Relaxed crystal structures

ScNi4P3 (Amm2), relaxed in r2SCAN:
{"group": "Amm2", "cell": {"a": 3.467, "b": 10.492, "c": 5.534}, "sites": [["Sc", "2b", 0.5, 0, 0.515], ["Ni", "4d", 0, 0.1192, 0.8592], ["Ni", "4e", 0.5, 0.2013, 0.1825], ["P", "2b", 0.5, 0, 0.0109], ["P", "4d", 0, 0.1823, 0.4655]]}

Sc4N3 (C2/m), relaxed in r2SCAN:
{"group": "C2/m", "cell": {"a": 10.625, "b": 3.204, "c": 5.539, "beta": 100.56}, "sites": [["Sc", "4i", 0.1251, 0, 0.3852], ["Sc", "4i", 0.3656, 0, 0.1354], ["N", "4i", 0.2497, 0, 0.7526], ["N", "2d", 0, 0.5, 0.5]]}

LaYPd4 (F-43m), relaxed in r2SCAN:
{"group": "F-43m", "cell": {"a": 7.746}, "sites": [["La", "4a", 0, 0, 0], ["Y", "4c", 0.25, 0.25, 0.25], ["Pd", "16e", 0.6245, 0.6245, 0.6245]]}
